Relaxed structures: AgInTe2O8

In AgInTe2O8, every In atom was replaced by Al or Ga. Each began in the structure of AgInTe2O8, and the atoms and the lattice relaxed within its symmetry.

AgInTe2O8 (C2/m), relaxed in r2SCAN (our DFT code):
{"group": "C2/m", "cell": {"a": 8.81, "b": 5.926, "c": 7.352, "beta": 91.11}, "sites": [["Ag", "2a", 0, 0, 0], ["In", "2c", 0, 0, 0.5], ["O", "4i", 0.2381, 0, 0.4681], ["O", "4i", 0.2418, 0.5, 0.9505], ["O", "8j", 0.0205, 0.2506, 0.7145], ["Te", "4i", 0.1443, 0.5, 0.7336]]}

AgInTe2O8 (C2/m), relaxed in PBEsol (our DFT code):
{"group": "C2/m", "cell": {"a": 8.95, "b": 5.92, "c": 7.288, "beta": 92.67}, "sites": [["Ag", "2a", 0, 0, 0], ["In", "2c", 0, 0, 0.5], ["O", "4i", 0.2359, 0, 0.4749], ["O", "4i", 0.2421, 0, 0.0516], ["O", "8j", 0.0266, 0.2495, 0.7181], ["Te", "4i", 0.1519, 0.5, 0.7304]]}

AgInTe2O8 (C2/m), relaxed in revTPSS (VASP):
{"group": "C2/m", "cell": {"a": 8.942, "b": 5.964, "c": 7.394, "beta": 92.05}, "sites": [["Ag", "2a", 0, 0, 0], ["In", "2c", 0, 0, 0.5], ["O", "4i", 0.2389, 0, 0.4759], ["O", "4i", 0.2475, 0, 0.0541], ["O", "8j", 0.0232, 0.2497, 0.7172], ["Te", "4i", 0.1487, 0.5, 0.7294]]}

AgInTe2O8 (C2/m), relaxed in r2SCAN50 (VASP):
{"group": "C2/m", "cell": {"a": 8.826, "b": 5.855, "c": 7.382, "beta": 91.5}, "sites": [["Ag", "2a", 0, 0, 0], ["In", "2c", 0, 0, 0.5], ["O", "4i", 0.2326, 0, 0.4577], ["O", "4i", 0.2382, 0.5, 0.9457], ["O", "8j", 0.027, 0.2541, 0.7069], ["Te", "4i", 0.1466, 0.5, 0.7316]]}

AgAlTe2O8 (C2/m), relaxed in PBEsol (our DFT code):
{"group": "C2/m", "cell": {"a": 8.505, "b": 5.591, "c": 7.291, "beta": 91.94}, "sites": [["Ag", "2a", 0, 0, 0], ["Al", "2c", 0, 0, 0.5], ["O", "4i", 0.2186, 0, 0.4839], ["O", "4i", 0.2443, 0.5, 0.938], ["O", "8j", 0.0176, 0.2387, 0.6904], ["Te", "4i", 0.1509, 0.5, 0.7115]]}

AgAlTe2O8 (C2/m), relaxed in r2SCAN50 (VASP):
{"group": "C2/m", "cell": {"a": 8.224, "b": 5.548, "c": 7.11, "beta": 93.88}, "sites": [["Ag", "2a", 0, 0, 0], ["Al", "2c", 0, 0, 0.5], ["O", "4i", 0.1971, 0.5, 0.0472], ["O", "4i", 0.2218, 0, 0.5304], ["O", "8j", 0.0062, 0.239, 0.3088], ["Te", "4i", 0.1296, 0.5, 0.2764]]}

AgGaTe2O8 (C2/m), relaxed in PBEsol (our DFT code):
{"group": "C2/m", "cell": {"a": 8.584, "b": 5.692, "c": 7.241, "beta": 91.64}, "sites": [["Ag", "2a", 0, 0, 0], ["Ga", "2c", 0, 0, 0.5], ["O", "4i", 0.2254, 0, 0.4865], ["O", "4i", 0.2471, 0.5, 0.9407], ["O", "8j", 0.017, 0.2415, 0.7003], ["Te", "4i", 0.1494, 0.5, 0.716]]}

AgGaTe2O8 (C2/m), relaxed in revTPSS (VASP):
{"group": "C2/m", "cell": {"a": 8.483, "b": 5.728, "c": 7.323, "beta": 90.07}, "sites": [["Ag", "2a", 0, 0, 0], ["Ga", "2c", 0, 0, 0.5], ["O", "4i", 0.229, 0, 0.4885], ["O", "4i", 0.2358, 0.5, 0.9405], ["O", "8j", 0.01, 0.2407, 0.7], ["Te", "4i", 0.143, 0.5, 0.7166]]}

AgGaTe2O8 (C2/m), relaxed in HSE06 (our DFT code) (doubtful: it relaxed to a cell whose proportions differ from the given one's by over 8%):
{"group": "C2/m", "cell": {"a": 8.691, "b": 5.655, "c": 7.809, "beta": 93.57}, "sites": [["Ag", "2a", 0, 0, 0], ["Ga", "2c", 0, 0, 0.5], ["O", "4i", 0.2201, 0, 0.4753], ["O", "4i", 0.2497, 0, 0.0863], ["O", "8j", 0.0288, 0.2445, 0.6831], ["Te", "4i", 0.1566, 0.5, 0.7036]]}

AgGaTe2O8 (C2/m), relaxed in r2SCAN50 (VASP):
{"group": "C2/m", "cell": {"a": 8.244, "b": 5.648, "c": 7.169, "beta": 93.76}, "sites": [["Ag", "2a", 0, 0, 0], ["Ga", "2c", 0, 0, 0.5], ["O", "4i", 0.2009, 0.5, 0.0482], ["O", "4i", 0.2293, 0, 0.5296], ["O", "8j", 0.0047, 0.2425, 0.3018], ["Te", "4i", 0.1279, 0.5, 0.273]]}

AgGaTe2O8 (C2/m), held on the lattice of AgInTe2O8, relaxed in r2SCAN (our DFT code):
{"group": "C2/m", "cell": {"a": 8.809, "b": 5.926, "c": 7.354, "beta": 91.11}, "sites": [["Ag", "2a", 0, 0, 0], ["Ga", "2c", 0, 0, 0.5], ["O", "4i", 0.2167, 0, 0.4741], ["O", "4i", 0.243, 0.5, 0.9343], ["O", "8j", 0.0266, 0.2476, 0.6926], ["Te", "4i", 0.1499, 0.5, 0.7144]]}

AgGaTe2O8 (C2/m), held on the lattice of AgInTe2O8, relaxed in PBEsol (our DFT code):
{"group": "C2/m", "cell": {"a": 8.949, "b": 5.92, "c": 7.288, "beta": 92.67}, "sites": [["Ag", "2a", 0, 0, 0], ["Ga", "2c", 0, 0, 0.5], ["O", "4i", 0.2153, 0, 0.4796], ["O", "4i", 0.2421, 0, 0.0662], ["O", "8j", 0.0312, 0.2469, 0.6961], ["Te", "4i", 0.1566, 0.5, 0.7123]]}

AgGaTe2O8 (C2/m), held on the lattice of AgInTe2O8, relaxed in HSE06 (our DFT code):
{"group": "C2/m", "cell": {"a": 9.084, "b": 5.902, "c": 7.821, "beta": 94.52}, "sites": [["Ag", "2a", 0, 0, 0], ["Ga", "2c", 0, 0, 0.5], ["O", "4i", 0.2086, 0, 0.4666], ["O", "4i", 0.2419, 0, 0.0898], ["O", "8j", 0.0428, 0.2509, 0.678], ["Te", "4i", 0.1633, 0.5, 0.7007]]}

AgGaTe2O8 (C2/m), held on the lattice of AgInTe2O8, relaxed in r2SCAN50 (VASP):
{"group": "C2/m", "cell": {"a": 8.833, "b": 5.854, "c": 7.379, "beta": 91.52}, "sites": [["Ag", "2a", 0, 0, 0], ["Ga", "2c", 0, 0, 0.5], ["O", "4i", 0.2122, 0, 0.4631], ["O", "4i", 0.2392, 0.5, 0.9293], ["O", "8j", 0.0336, 0.2511, 0.6851], ["Te", "4i", 0.1522, 0.5, 0.7121]]}
